Relaxed surfaces of InWO4 (Cmmm)

Miller indices refer to the conventional cell with roughly a = 6.8 Å, b = 6.9 Å, c = 3.3 Å. A slab's termination, or an adsorbate's site, needn't be the most stable one. Unless it was free, the lattice is the bulk crystal's, which may come from another functional.

A (021) slab (8 In, 32 O and 8 W atoms, net moment 4 μB), relaxed in r2SCAN+U:
48
Lattice="6.641 0 0 0 9.3607 0 0 0 24.0914" pbc="T T F"
In 0.007 9.249 5.742
O 1.533 1.439 6.948
O 5.094 1.447 6.946
O 1.676 6.267 6.897
O 4.948 6.258 6.899
O 6.635 4.111 7.301
O 3.316 8.816 7.306
W 3.316 1.236 7.464
W 6.635 5.876 7.452
O 3.305 3.224 7.717
O 6.63 8.057 7.724
In 3.315 6.89 8.218
In 6.637 2.262 8.329
O 3.316 1.292 9.294
O 6.634 6.001 9.282
W 3.314 3.433 9.596
W 6.635 8.127 9.607
O 1.405 3.29 9.705
O 5.221 3.287 9.702
O 1.897 7.942 9.682
O 4.731 7.945 9.684
O 6.635 0.68 9.846
O 3.314 5.353 9.801
In 6.633 4.513 10.807
In 3.314 9.118 10.782
O 3.315 3.59 11.743
O 6.636 8.278 11.788
O 1.903 0.98 11.884
O 4.728 0.983 11.887
O 1.411 5.689 11.906
O 5.218 5.686 11.905
W 6.634 0.837 11.993
W 3.313 5.503 11.982
O 6.634 2.977 12.295
O 3.315 7.629 12.307
In 3.311 2.008 13.26
In 6.633 6.741 13.371
O 0.003 1.047 13.872
O 3.32 5.573 13.865
W 6.633 3.034 14.125
W 3.314 7.755 14.137
O 3.313 0.158 14.288
O 6.632 4.815 14.282
O 1.775 2.832 14.641
O 4.855 2.822 14.643
O 1.631 7.363 14.691
O 5 7.373 14.69
In 3.305 4.381 15.847

A (021) slab with OH added as an adsorbate (1 H, 8 In, 33 O and 8 W atoms, net moment 3 μB), relaxed in r2SCAN+U with the first 13 atoms held:
50
Lattice="6.641 0 0 0 9.3607 0 0 0 24.0914" pbc="T T F"
In 0.007 9.249 5.742
O 1.533 1.439 6.948
O 5.094 1.447 6.946
O 1.676 6.267 6.897
O 4.948 6.258 6.899
O 6.635 4.111 7.301
O 3.316 8.816 7.306
W 3.316 1.236 7.464
W 6.635 5.876 7.452
O 3.305 3.224 7.717
O 6.63 8.057 7.724
In 3.315 6.89 8.218
In 6.637 2.262 8.329
O 3.314 1.313 9.288
O 6.633 5.946 9.284
W 3.312 3.511 9.525
O 1.432 3.284 9.637
O 5.192 3.284 9.633
O 1.903 7.882 9.646
O 4.724 7.882 9.647
W 6.636 8.113 9.633
O 3.31 5.314 9.653
O 6.632 0.665 9.817
In 3.316 9.032 10.764
In 6.634 4.387 10.883
O 3.311 3.47 11.544
O 1.903 0.852 11.832
O 4.725 0.863 11.83
O 1.444 5.608 11.831
O 5.182 5.601 11.831
O 6.634 8.231 11.768
W 6.634 0.886 12.037
W 3.313 5.391 12.007
O 0.007 2.868 12.302
O 3.317 7.521 12.295
In 3.309 1.905 13.14
In 6.637 6.719 13.339
O 3.312 5.504 13.836
O 6.63 1.056 13.897
W 3.316 7.699 14.123
O 3.318 0.092 14.276
O 1.875 2.882 14.298
O 4.743 2.908 14.282
O 6.632 4.816 14.252
W 6.626 3.033 14.384
O 1.634 7.303 14.673
O 4.998 7.303 14.671
In 3.297 4.12 15.769
O 6.628 2.765 16.251
H 0.364 1.982 16.661

A (021) slab with OH added as an adsorbate (1 H, 8 In, 33 O and 8 W atoms, net moment 3 μB), relaxed in r2SCAN+U with the first 13 atoms held:
50
Lattice="6.641 0 0 0 9.3607 0 0 0 24.0914" pbc="T T F"
In 0.007 9.249 5.742
O 1.533 1.439 6.948
O 5.094 1.447 6.946
O 1.676 6.267 6.897
O 4.948 6.258 6.899
O 6.635 4.111 7.301
O 3.316 8.816 7.306
W 3.316 1.236 7.464
W 6.635 5.876 7.452
O 3.305 3.224 7.717
O 6.63 8.057 7.724
In 3.315 6.89 8.218
In 6.637 2.262 8.329
O 3.315 1.296 9.292
O 6.634 5.994 9.285
W 3.316 3.45 9.585
W 6.635 8.167 9.594
O 1.407 3.295 9.694
O 5.22 3.292 9.694
O 1.885 7.937 9.682
O 4.742 7.939 9.683
O 3.313 5.374 9.803
O 6.634 0.712 9.858
In 3.314 9.091 10.745
In 6.638 4.428 10.874
O 3.311 3.609 11.672
O 1.88 0.913 11.838
O 4.747 0.926 11.833
O 6.634 8.313 11.85
O 1.399 5.67 11.943
O 5.233 5.66 11.943
W 3.316 5.506 11.974
W 6.632 0.815 12.12
O 0.007 2.834 12.346
O 3.321 7.621 12.289
In 3.307 1.987 13.107
In 6.639 6.694 13.398
O 6.625 0.842 13.87
O 3.318 5.603 13.859
W 3.319 7.756 14.12
O 3.319 0.159 14.243
O 1.839 2.856 14.316
O 4.775 2.899 14.292
W 6.624 3.094 14.366
O 6.638 4.848 14.465
O 1.624 7.391 14.67
O 5.016 7.39 14.667
In 3.306 4.263 15.734
O 6.602 2.575 16.181
H 0.687 2.061 16.547

A (021) slab with OH added as an adsorbate (1 H, 8 In, 33 O and 8 W atoms, net moment 3 μB), relaxed in r2SCAN+U with the first 13 atoms held:
50
Lattice="6.641 0 0 0 9.3607 0 0 0 24.0914" pbc="T T F"
In 0.007 9.249 5.742
O 1.533 1.439 6.948
O 5.094 1.447 6.946
O 1.676 6.267 6.897
O 4.948 6.258 6.899
O 6.635 4.111 7.301
O 3.316 8.816 7.306
W 3.316 1.236 7.464
W 6.635 5.876 7.452
O 3.305 3.224 7.717
O 6.63 8.057 7.724
In 3.315 6.89 8.218
In 6.637 2.262 8.329
O 3.315 1.309 9.287
O 6.633 5.972 9.288
W 3.313 3.473 9.553
W 6.636 8.134 9.624
O 1.422 3.295 9.693
O 5.203 3.291 9.695
O 1.898 7.929 9.663
O 4.731 7.931 9.665
O 6.634 0.691 9.847
O 3.313 5.39 9.802
In 3.317 9.09 10.751
In 6.634 4.417 10.869
O 3.31 3.582 11.725
O 1.447 5.681 11.845
O 5.179 5.672 11.849
O 6.634 8.278 11.799
O 1.915 0.898 11.878
O 4.716 0.919 11.875
W 6.633 0.918 12.039
W 3.311 5.385 11.993
O 0.021 2.917 12.341
O 3.319 7.57 12.284
In 3.304 1.915 13.206
In 6.635 6.729 13.309
O 3.307 5.438 13.754
O 6.631 1.084 13.908
W 3.315 7.762 14.104
O 6.636 4.836 14.247
O 3.324 0.131 14.379
O 1.885 2.882 14.405
O 4.736 2.92 14.366
W 6.625 3.049 14.398
O 1.672 7.27 14.652
O 4.956 7.26 14.654
In 3.322 4.101 15.841
O 6.604 2.782 16.277
H 0.622 2.235 16.713

A (021) slab with O added as an adsorbate (8 In, 33 O and 8 W atoms, net moment 2 μB), relaxed in r2SCAN+U with the first 13 atoms held:
49
Lattice="6.641 0 0 0 9.3607 0 0 0 24.0914" pbc="T T F"
In 0.007 9.249 5.742
O 1.533 1.439 6.948
O 5.094 1.447 6.946
O 1.676 6.267 6.897
O 4.948 6.258 6.899
O 6.635 4.111 7.301
O 3.316 8.816 7.306
W 3.316 1.236 7.464
W 6.635 5.876 7.452
O 3.305 3.224 7.717
O 6.63 8.057 7.724
In 3.315 6.89 8.218
In 6.637 2.262 8.329
O 3.314 1.257 9.293
O 6.634 6.011 9.287
W 3.315 3.425 9.594
O 1.878 7.914 9.623
O 4.749 7.913 9.627
W 6.634 8.197 9.587
O 6.632 0.638 9.689
O 1.404 3.261 9.66
O 5.221 3.256 9.658
O 3.31 5.34 9.798
In 3.314 9.022 10.775
In 6.634 4.381 10.867
O 6.636 8.26 11.589
O 3.315 3.52 11.671
O 1.879 0.769 11.877
O 4.75 0.773 11.875
O 1.394 5.576 11.947
O 5.237 5.571 11.949
W 3.312 5.417 12.019
O 6.638 2.643 12.103
W 6.635 0.834 12.212
O 3.316 7.52 12.285
In 3.315 1.914 13.161
In 6.634 6.487 13.473
O 3.317 5.5 13.881
O 6.633 0.79 13.956
W 3.315 7.661 14.12
O 3.315 0.055 14.256
O 1.822 2.718 14.362
O 4.807 2.724 14.361
O 6.638 4.721 14.562
O 1.604 7.303 14.628
O 5.027 7.306 14.63
W 6.636 2.942 14.76
In 3.318 4.059 15.862
O 6.633 2.744 16.448

A (021) slab with O added as an adsorbate (8 In, 33 O and 8 W atoms, net moment 2 μB), relaxed in r2SCAN+U with the first 13 atoms held:
49
Lattice="6.641 0 0 0 9.3607 0 0 0 24.0914" pbc="T T F"
In 0.007 9.249 5.742
O 1.533 1.439 6.948
O 5.094 1.447 6.946
O 1.676 6.267 6.897
O 4.948 6.258 6.899
O 6.635 4.111 7.301
O 3.316 8.816 7.306
W 3.316 1.236 7.464
W 6.635 5.876 7.452
O 3.305 3.224 7.717
O 6.63 8.057 7.724
In 3.315 6.89 8.218
In 6.637 2.262 8.329
O 3.314 1.302 9.29
O 6.634 5.985 9.284
W 3.313 3.477 9.55
W 6.635 8.166 9.617
O 1.424 3.309 9.666
O 5.201 3.306 9.664
O 1.89 7.928 9.664
O 4.738 7.929 9.667
O 3.313 5.392 9.81
O 6.636 0.71 9.873
In 6.633 4.418 10.838
In 3.314 9.061 10.754
O 3.312 3.549 11.714
O 6.639 8.297 11.835
O 1.911 0.825 11.906
O 4.72 0.829 11.902
O 1.437 5.638 11.866
O 5.189 5.633 11.866
W 3.313 5.35 12.016
O 6.64 2.73 12.102
W 6.635 0.885 12.154
O 3.315 7.519 12.284
In 3.315 1.879 13.19
In 6.637 6.658 13.333
O 3.312 5.38 13.767
O 6.633 0.926 13.924
W 3.316 7.719 14.105
O 6.635 4.789 14.262
O 3.319 0.084 14.371
O 1.857 2.783 14.359
O 4.772 2.786 14.357
W 6.636 3.04 14.631
O 1.665 7.23 14.637
O 4.967 7.228 14.635
In 3.316 3.852 15.964
O 6.634 3.003 16.335

A (021) slab (8 In, 32 O and 8 W atoms, net moment 2 μB), relaxed in r2SCAN+U with the first 13 atoms held:
48
Lattice="6.641 0 0 0 9.3607 0 0 0 24.0914" pbc="T T F"
In 0.007 9.249 5.742
O 1.533 1.439 6.948
O 5.094 1.447 6.946
O 1.676 6.267 6.897
O 4.948 6.258 6.899
O 6.635 4.111 7.301
O 3.316 8.816 7.306
W 3.316 1.236 7.464
W 6.635 5.876 7.452
O 3.305 3.224 7.717
O 6.63 8.057 7.724
In 3.315 6.89 8.218
In 6.637 2.262 8.329
O 3.314 1.306 9.292
O 6.634 5.985 9.286
O 1.429 3.333 9.632
O 5.196 3.329 9.631
W 3.313 3.476 9.551
W 6.635 8.154 9.622
O 1.894 7.92 9.664
O 4.734 7.922 9.667
O 3.312 5.398 9.846
O 6.636 0.692 9.86
In 6.633 4.441 10.806
In 3.315 9.065 10.765
O 3.312 3.534 11.739
O 6.637 8.269 11.827
O 1.93 0.801 11.95
O 4.701 0.81 11.945
O 0.003 2.657 11.866
O 1.424 5.599 11.916
O 5.201 5.593 11.917
W 3.312 5.339 12.023
W 6.635 0.881 12.129
O 3.316 7.507 12.287
In 3.315 1.885 13.246
In 6.636 6.639 13.372
O 3.311 5.388 13.782
O 6.634 1.009 13.897
W 3.315 7.749 14.105
O 3.32 0.109 14.418
O 1.845 2.836 14.445
O 4.782 2.839 14.447
W 6.636 3.115 14.618
O 6.632 4.911 14.583
O 4.95 7.248 14.66
O 1.681 7.251 14.662
In 3.318 4.107 15.906

A (021) slab with O2H added as an adsorbate (1 H, 8 In, 34 O and 8 W atoms, net moment 3 μB), relaxed in r2SCAN+U with the first 13 atoms held:
51
Lattice="6.641 0 0 0 9.3607 0 0 0 24.0914" pbc="T T F"
In 0.007 9.249 5.742
O 1.533 1.439 6.948
O 5.094 1.447 6.946
O 1.676 6.267 6.897
O 4.948 6.258 6.899
O 6.635 4.111 7.301
O 3.316 8.816 7.306
W 3.316 1.236 7.464
W 6.635 5.876 7.452
O 3.305 3.224 7.717
O 6.63 8.057 7.724
In 3.315 6.89 8.218
In 6.637 2.262 8.329
O 3.315 1.308 9.288
O 6.634 5.974 9.288
W 3.314 3.471 9.556
W 6.636 8.133 9.622
O 1.422 3.292 9.701
O 5.204 3.29 9.694
O 1.898 7.933 9.666
O 4.731 7.935 9.669
O 6.634 0.689 9.843
O 3.313 5.386 9.798
In 3.316 9.096 10.757
In 6.632 4.425 10.862
O 3.321 3.577 11.738
O 1.449 5.675 11.847
O 5.18 5.679 11.843
O 6.639 8.276 11.796
O 1.92 0.92 11.885
O 4.715 0.92 11.885
W 6.64 0.906 12.031
W 3.314 5.384 12.004
O 6.623 2.92 12.335
O 3.315 7.571 12.286
In 3.33 1.921 13.237
In 6.634 6.729 13.311
O 3.316 5.434 13.758
O 6.64 1.068 13.892
W 3.313 7.759 14.106
O 6.627 4.835 14.226
O 3.318 0.127 14.384
O 1.884 2.879 14.426
W 6.637 3.045 14.356
O 4.764 2.876 14.468
O 1.67 7.263 14.651
O 4.957 7.265 14.654
In 3.27 4.08 15.965
O 0.159 2.726 16.275
O 5.628 2.765 17.108
H 5.718 1.912 17.555

A (021) slab with O2H added as an adsorbate (1 H, 8 In, 34 O and 8 W atoms, net moment 3 μB), relaxed in r2SCAN+U with the first 13 atoms held:
51
Lattice="6.641 0 0 0 9.3607 0 0 0 24.0914" pbc="T T F"
In 0.007 9.249 5.742
O 1.533 1.439 6.948
O 5.094 1.447 6.946
O 1.676 6.267 6.897
O 4.948 6.258 6.899
O 6.635 4.111 7.301
O 3.316 8.816 7.306
W 3.316 1.236 7.464
W 6.635 5.876 7.452
O 3.305 3.224 7.717
O 6.63 8.057 7.724
In 3.315 6.89 8.218
In 6.637 2.262 8.329
O 3.316 1.295 9.292
O 6.634 5.993 9.284
W 3.315 3.448 9.587
W 6.636 8.161 9.591
O 1.405 3.291 9.703
O 5.221 3.287 9.702
O 1.886 7.942 9.683
O 4.744 7.942 9.686
O 3.312 5.373 9.793
O 6.636 0.71 9.856
In 3.316 9.096 10.75
In 6.634 4.424 10.889
O 3.314 3.612 11.671
O 1.88 0.933 11.829
O 4.754 0.939 11.831
O 1.401 5.68 11.92
O 5.226 5.67 11.927
O 6.637 8.303 11.852
W 3.311 5.513 11.963
W 6.636 0.792 12.108
O 3.318 7.625 12.287
O 0.004 2.844 12.398
In 3.31 2.001 13.118
In 6.634 6.672 13.412
O 3.307 5.609 13.85
O 0 0.823 13.855
W 3.314 7.762 14.122
O 3.318 0.165 14.225
O 1.87 2.905 14.34
O 4.771 2.898 14.325
W 6.632 3.055 14.373
O 0.004 4.832 14.409
O 1.622 7.392 14.67
O 5.006 7.388 14.67
In 3.274 4.271 15.686
O 6.636 2.021 16.043
O 6.571 3.336 16.656
H 5.632 3.409 16.926

A (021) slab with O2H added as an adsorbate (1 H, 8 In, 34 O and 8 W atoms, net moment 3 μB), relaxed in r2SCAN+U with the first 13 atoms held:
51
Lattice="6.641 0 0 0 9.3607 0 0 0 24.0914" pbc="T T F"
In 0.007 9.249 5.742
O 1.533 1.439 6.948
O 5.094 1.447 6.946
O 1.676 6.267 6.897
O 4.948 6.258 6.899
O 6.635 4.111 7.301
O 3.316 8.816 7.306
W 3.316 1.236 7.464
W 6.635 5.876 7.452
O 3.305 3.224 7.717
O 6.63 8.057 7.724
In 3.315 6.89 8.218
In 6.637 2.262 8.329
O 3.314 1.312 9.288
O 6.634 5.947 9.283
W 3.312 3.503 9.527
O 1.432 3.281 9.648
O 5.191 3.28 9.643
O 3.31 5.308 9.645
O 1.903 7.888 9.645
O 4.723 7.887 9.645
W 6.636 8.111 9.629
O 6.63 0.666 9.808
In 3.317 9.037 10.767
In 6.634 4.39 10.894
O 3.311 3.461 11.566
O 1.907 0.861 11.833
O 4.719 0.875 11.836
O 1.455 5.628 11.793
O 5.173 5.621 11.796
O 6.633 8.238 11.761
W 6.631 0.893 12.023
W 3.313 5.385 11.988
O 0.002 2.875 12.319
O 3.317 7.52 12.294
In 3.299 1.893 13.169
In 6.639 6.733 13.318
O 3.313 5.47 13.819
O 6.634 1.04 13.875
O 6.64 4.799 14.095
W 3.319 7.68 14.12
O 3.319 0.071 14.29
O 1.866 2.801 14.417
O 4.747 2.836 14.372
W 6.618 3.029 14.392
O 1.642 7.276 14.672
O 4.999 7.274 14.666
In 3.307 4.15 15.796
O 0.014 3.469 16.309
O 6.61 2.011 16.389
H 0.901 1.772 16.548

A (021) slab with O2H added as an adsorbate (1 H, 8 In, 34 O and 8 W atoms, net moment 3 μB), relaxed in r2SCAN+U with the first 13 atoms held:
51
Lattice="6.641 0 0 0 9.3607 0 0 0 24.0914" pbc="T T F"
In 0.007 9.249 5.742
O 1.533 1.439 6.948
O 5.094 1.447 6.946
O 1.676 6.267 6.897
O 4.948 6.258 6.899
O 6.635 4.111 7.301
O 3.316 8.816 7.306
W 3.316 1.236 7.464
W 6.635 5.876 7.452
O 3.305 3.224 7.717
O 6.63 8.057 7.724
In 3.315 6.89 8.218
In 6.637 2.262 8.329
O 3.315 1.294 9.292
O 6.634 5.996 9.284
W 3.315 3.447 9.588
W 6.634 8.165 9.592
O 1.407 3.293 9.696
O 5.22 3.29 9.692
O 1.885 7.94 9.683
O 4.742 7.942 9.684
O 3.312 5.371 9.801
O 6.634 0.712 9.855
In 3.313 9.095 10.751
In 6.634 4.436 10.866
O 3.319 3.602 11.685
O 1.881 0.927 11.841
O 4.747 0.928 11.839
O 6.636 8.306 11.843
O 1.398 5.665 11.943
O 5.232 5.665 11.938
W 3.313 5.503 11.979
W 6.635 0.802 12.112
O 6.63 2.844 12.341
O 3.316 7.618 12.288
In 3.322 1.986 13.135
In 6.63 6.694 13.4
O 6.631 0.831 13.856
O 3.323 5.601 13.859
W 3.313 7.744 14.121
O 3.312 0.148 14.239
O 1.84 2.853 14.341
W 6.635 3.105 14.325
O 4.799 2.847 14.362
O 6.619 4.858 14.463
O 1.616 7.382 14.669
O 5.012 7.395 14.674
In 3.268 4.26 15.813
O 0.144 2.523 16.168
O 5.601 2.511 16.975
H 5.581 1.578 17.234

A (021) slab with O2H added as an adsorbate (1 H, 8 In, 34 O and 8 W atoms, net moment 3 μB), relaxed in r2SCAN+U with the first 13 atoms held:
51
Lattice="6.641 0 0 0 9.3607 0 0 0 24.0914" pbc="T T F"
In 0.007 9.249 5.742
O 1.533 1.439 6.948
O 5.094 1.447 6.946
O 1.676 6.267 6.897
O 4.948 6.258 6.899
O 6.635 4.111 7.301
O 3.316 8.816 7.306
W 3.316 1.236 7.464
W 6.635 5.876 7.452
O 3.305 3.224 7.717
O 6.63 8.057 7.724
In 3.315 6.89 8.218
In 6.637 2.262 8.329
O 3.315 1.293 9.292
O 6.634 5.996 9.284
W 3.315 3.442 9.586
W 6.635 8.164 9.596
O 1.408 3.289 9.696
O 5.218 3.286 9.696
O 1.886 7.941 9.679
O 4.742 7.942 9.681
O 3.312 5.365 9.796
O 6.634 0.717 9.862
In 3.314 9.09 10.747
In 6.637 4.428 10.879
O 3.311 3.594 11.692
O 1.889 0.92 11.839
O 4.74 0.929 11.836
O 6.636 8.332 11.838
O 1.409 5.694 11.902
O 5.221 5.684 11.902
W 3.315 5.497 11.964
W 6.634 0.851 12.094
O 0.003 2.837 12.335
O 3.319 7.615 12.288
In 3.311 1.97 13.133
In 6.639 6.717 13.351
O 6.629 0.863 13.851
O 3.317 5.564 13.855
W 3.318 7.728 14.117
O 0.003 4.8 14.228
O 3.313 0.129 14.259
O 1.835 2.747 14.417
O 4.791 2.785 14.395
W 6.628 3.053 14.417
O 1.621 7.361 14.665
O 5.017 7.36 14.658
In 3.316 4.257 15.759
O 0.028 3.409 16.348
O 6.638 1.95 16.356
H 0.932 1.715 16.507

A (021) slab (8 In, 32 O and 8 W atoms, net moment 4 μB), relaxed in r2SCAN+U with the first 13 atoms held:
48
Lattice="6.641 0 0 0 9.3607 0 0 0 24.0914" pbc="T T F"
In 0.007 9.249 5.742
O 1.533 1.439 6.948
O 5.094 1.447 6.946
O 1.676 6.267 6.897
O 4.948 6.258 6.899
O 6.635 4.111 7.301
O 3.316 8.816 7.306
W 3.316 1.236 7.464
W 6.635 5.876 7.452
O 3.305 3.224 7.717
O 6.63 8.057 7.724
In 3.315 6.89 8.218
In 6.637 2.262 8.329
O 3.315 1.292 9.293
O 6.634 6.003 9.283
W 3.315 3.445 9.591
W 6.635 8.163 9.592
O 1.408 3.301 9.679
O 5.218 3.297 9.677
O 1.886 7.938 9.687
O 4.742 7.94 9.689
O 3.312 5.371 9.813
O 6.635 0.704 9.859
In 6.635 4.466 10.825
In 3.314 9.097 10.766
O 3.314 3.591 11.694
O 1.883 0.914 11.865
O 4.747 0.917 11.862
O 6.637 8.263 11.856
W 3.314 5.497 11.994
O 1.394 5.636 11.973
O 5.237 5.629 11.974
W 6.634 0.745 12.12
O 6.637 2.821 12.218
O 3.319 7.61 12.298
In 3.314 2.003 13.178
In 6.635 6.651 13.478
O 6.634 0.853 13.855
O 3.317 5.609 13.874
W 6.635 3.207 14.103
W 3.316 7.761 14.134
O 3.319 0.165 14.244
O 1.813 2.882 14.401
O 4.817 2.881 14.399
O 6.635 4.913 14.663
O 1.631 7.405 14.701
O 5.003 7.407 14.702
In 3.307 4.286 15.792

A (021) slab with OH added as an adsorbate (1 H, 8 In, 33 O and 8 W atoms, net moment 3 μB), relaxed in r2SCAN+U with the first 13 atoms held:
50
Lattice="6.641 0 0 0 9.3607 0 0 0 24.0914" pbc="T T F"
In 0.007 9.249 5.742
O 1.533 1.439 6.948
O 5.094 1.447 6.946
O 1.676 6.267 6.897
O 4.948 6.258 6.899
O 6.635 4.111 7.301
O 3.316 8.816 7.306
W 3.316 1.236 7.464
W 6.635 5.876 7.452
O 3.305 3.224 7.717
O 6.63 8.057 7.724
In 3.315 6.89 8.218
In 6.637 2.262 8.329
O 3.316 1.264 9.299
O 6.634 6.022 9.276
W 3.315 3.439 9.616
W 6.634 8.172 9.57
O 1.406 3.274 9.684
O 5.221 3.273 9.682
O 1.879 7.951 9.675
O 4.748 7.951 9.679
O 3.311 5.362 9.815
O 6.633 0.724 9.864
In 6.637 4.469 10.763
In 3.313 9.028 10.848
O 1.866 0.954 11.848
O 3.315 3.586 11.76
O 6.639 8.247 11.762
O 4.761 0.952 11.852
O 1.398 5.588 11.901
O 5.231 5.583 11.896
W 6.634 0.681 12.031
W 3.315 5.581 12.041
O 6.631 2.906 12.269
O 3.316 7.561 12.349
In 3.311 2.003 13.214
In 6.631 6.614 13.281
O 6.638 0.865 13.777
O 3.323 5.62 13.935
W 6.627 3.048 14.082
O 3.299 0.214 14.293
O 1.515 7.487 14.343
O 5.127 7.532 14.317
O 6.63 4.774 14.4
W 3.31 7.799 14.407
O 1.704 2.699 14.62
O 4.918 2.686 14.619
In 3.232 4.447 15.887
O 3.333 7.371 16.284
H 4.209 7.431 16.677

A (021) slab with OH added as an adsorbate (1 H, 8 In, 33 O and 8 W atoms, net moment 3 μB), relaxed in r2SCAN+U with the first 13 atoms held:
50
Lattice="6.641 0 0 0 9.3607 0 0 0 24.0914" pbc="T T F"
In 0.007 9.249 5.742
O 1.533 1.439 6.948
O 5.094 1.447 6.946
O 1.676 6.267 6.897
O 4.948 6.258 6.899
O 6.635 4.111 7.301
O 3.316 8.816 7.306
W 3.316 1.236 7.464
W 6.635 5.876 7.452
O 3.305 3.224 7.717
O 6.63 8.057 7.724
In 3.315 6.89 8.218
In 6.637 2.262 8.329
O 3.316 1.28 9.295
O 6.633 6.002 9.281
W 3.315 3.472 9.587
W 6.634 8.139 9.596
O 1.414 3.277 9.701
O 5.213 3.277 9.698
O 1.896 7.942 9.673
O 4.731 7.945 9.676
O 6.632 0.695 9.845
O 3.313 5.381 9.82
In 6.636 4.472 10.762
In 3.311 9.041 10.841
O 6.637 8.289 11.704
O 3.316 3.652 11.776
O 1.908 0.963 11.906
O 4.717 0.968 11.906
O 1.427 5.618 11.859
O 5.203 5.617 11.854
W 6.63 0.83 11.982
W 3.317 5.545 12.122
O 6.632 2.965 12.286
O 3.316 7.49 12.347
In 3.308 2.013 13.23
In 6.637 6.704 13.186
O 6.637 1.052 13.866
O 3.32 5.375 13.873
W 6.628 3.028 14.115
O 6.622 4.805 14.251
O 1.563 7.444 14.317
O 5.08 7.471 14.3
O 3.311 0.261 14.418
W 3.313 7.87 14.445
O 1.775 2.832 14.645
O 4.846 2.821 14.643
In 3.291 4.135 16.002
O 3.324 7.426 16.295
H 4.21 7.387 16.672

A (021) slab with O added as an adsorbate (8 In, 33 O and 8 W atoms, net moment 2 μB), relaxed in r2SCAN+U with the first 13 atoms held:
49
Lattice="6.641 0 0 0 9.3607 0 0 0 24.0914" pbc="T T F"
In 0.007 9.249 5.742
O 1.533 1.439 6.948
O 5.094 1.447 6.946
O 1.676 6.267 6.897
O 4.948 6.258 6.899
O 6.635 4.111 7.301
O 3.316 8.816 7.306
W 3.316 1.236 7.464
W 6.635 5.876 7.452
O 3.305 3.224 7.717
O 6.63 8.057 7.724
In 3.315 6.89 8.218
In 6.637 2.262 8.329
O 3.316 1.266 9.297
O 6.634 6.021 9.279
W 3.316 3.461 9.607
W 6.634 8.169 9.57
O 1.405 3.272 9.679
O 5.222 3.271 9.677
O 1.874 7.961 9.657
O 4.751 7.963 9.659
O 3.313 5.37 9.832
O 6.635 0.722 9.885
In 6.636 4.46 10.772
In 3.313 9.022 10.827
O 3.318 3.579 11.719
O 6.633 8.219 11.784
O 1.875 0.906 11.875
O 4.752 0.914 11.87
O 1.394 5.531 11.939
O 5.237 5.522 11.944
W 6.633 0.658 12.041
O 3.321 7.374 12.136
W 3.314 5.556 12.159
O 6.637 2.872 12.278
In 3.317 2.011 13.188
In 6.636 6.625 13.331
O 6.628 0.846 13.788
O 3.309 5.196 13.874
W 6.637 3.044 14.09
O 1.65 7.385 14.33
O 4.979 7.377 14.331
O 3.324 0.365 14.431
O 0.003 4.768 14.399
O 1.704 2.689 14.642
O 4.928 2.701 14.649
W 3.316 7.978 14.803
In 3.302 4.154 16.021
O 3.315 7.835 16.505

A (021) slab with O added as an adsorbate (8 In, 33 O and 8 W atoms, net moment 2 μB), relaxed in r2SCAN+U with the first 13 atoms held:
49
Lattice="6.641 0 0 0 9.3607 0 0 0 24.0914" pbc="T T F"
In 0.007 9.249 5.742
O 1.533 1.439 6.948
O 5.094 1.447 6.946
O 1.676 6.267 6.897
O 4.948 6.258 6.899
O 6.635 4.111 7.301
O 3.316 8.816 7.306
W 3.316 1.236 7.464
W 6.635 5.876 7.452
O 3.305 3.224 7.717
O 6.63 8.057 7.724
In 3.315 6.89 8.218
In 6.637 2.262 8.329
O 3.314 1.287 9.295
O 6.633 5.968 9.281
O 1.422 3.261 9.641
O 5.203 3.262 9.637
W 3.313 3.503 9.562
O 3.31 5.295 9.626
O 1.897 7.901 9.641
O 4.727 7.905 9.642
W 6.634 8.111 9.604
O 6.632 0.664 9.839
In 6.635 4.424 10.793
In 3.313 8.985 10.853
O 3.31 3.506 11.552
O 6.632 8.214 11.711
O 1.913 0.879 11.916
O 4.713 0.892 11.912
O 1.438 5.489 11.864
O 5.188 5.482 11.859
W 6.632 0.77 12.008
O 3.321 7.314 12.146
W 3.315 5.517 12.199
O 6.639 2.88 12.271
In 3.31 1.932 13.269
In 6.638 6.71 13.291
O 6.632 0.992 13.869
O 3.321 5.12 13.882
W 6.631 2.996 14.111
O 6.614 4.774 14.207
O 1.688 7.354 14.332
O 4.952 7.361 14.332
O 3.317 0.363 14.622
O 1.752 2.79 14.649
O 4.872 2.782 14.656
W 3.318 7.954 14.892
In 3.322 4.061 16.105
O 3.317 7.707 16.583

A (021) slab with O added as an adsorbate (8 In, 33 O and 8 W atoms), relaxed in r2SCAN+U with the first 13 atoms held:
49
Lattice="6.641 0 0 0 9.3607 0 0 0 24.0914" pbc="T T F"
In 0.007 9.249 5.742
O 1.533 1.439 6.948
O 5.094 1.447 6.946
O 1.676 6.267 6.897
O 4.948 6.258 6.899
O 6.635 4.111 7.301
O 3.316 8.816 7.306
W 3.316 1.236 7.464
W 6.635 5.876 7.452
O 3.305 3.224 7.717
O 6.63 8.057 7.724
In 3.315 6.89 8.218
In 6.637 2.262 8.329
O 3.315 1.286 9.294
O 6.633 5.967 9.285
W 3.313 3.519 9.55
O 1.427 3.273 9.623
O 5.198 3.274 9.617
O 3.31 5.307 9.62
O 1.886 7.906 9.625
O 4.74 7.908 9.627
W 6.634 8.159 9.591
O 6.633 0.696 9.859
In 6.635 4.374 10.812
In 3.313 8.953 10.823
O 3.313 3.513 11.537
O 6.634 8.197 11.75
O 1.905 0.773 11.926
O 4.721 0.777 11.921
O 1.404 5.381 11.997
O 5.224 5.373 12
O 3.319 7.219 12.029
W 6.633 0.666 12.154
O 6.634 2.691 12.164
W 3.314 5.452 12.258
In 3.316 1.846 13.221
In 6.639 6.617 13.374
O 6.628 0.769 13.877
W 6.635 3.206 14.048
O 3.311 5.272 13.975
O 1.678 7.475 14.232
O 4.957 7.47 14.232
O 1.799 2.844 14.321
O 4.826 2.852 14.322
O 6.637 4.89 14.633
O 3.325 0.382 14.724
W 3.319 7.959 14.874
In 3.315 3.912 16.01
O 3.317 7.585 16.541
